Relaxed structures from a DFT study of these cases:
- solid RhF6; molecular crystal, 4 formula units per primitive cell, hypothetical packing copied from the Ir analogue
- gaseous RhF6; 4 formula units per primitive cell, hypothetical packing copied from the Ir analogue

They can include metastable forms, forms that only their symmetry keeps from distorting, and reference structures, such as a clean host or a free molecule. Many lattices were held, and may come from another functional.

A free molecule (6 F and 1 Rh atoms, net moment 3 μB), relaxed in rev-vdW-DF2:
7
pbc="F F F"
F 0.767 1.098 1.276
F -1.045 -0.789 1.307
F 1.32 -1.263 0.293
F -1.32 1.263 -0.293
F 1.045 0.789 -1.307
F -0.767 -1.098 -1.276
Rh 0 0 0

A free molecule (6 F and 1 Rh atoms, net moment 1 μB), relaxed in rev-vdW-DF2:
7
pbc="F F F"
F 0.768 1.099 1.277
F -1.046 -0.79 1.308
F 1.321 -1.264 0.293
F -1.321 1.264 -0.293
F 1.046 0.79 -1.308
F -0.768 -1.099 -1.277
Rh 0 0 0

The crystal (RhF6, net moment 12 μB), relaxed in rev-vdW-DF2 with the lattice free:
{"group": "Pnma", "cell": {"a": 9.371, "b": 8.564, "c": 4.985}, "sites": [["F", "4c", 0.0102, 0.75, 0.2916], ["F", "4c", 0.2412, 0.75, 0.8951], ["F", "8d", 0.0125, 0.5971, 0.7464], ["F", "8d", 0.2397, 0.5973, 0.4396], ["Rh", "4c", 0.126, 0.75, 0.5927]]}
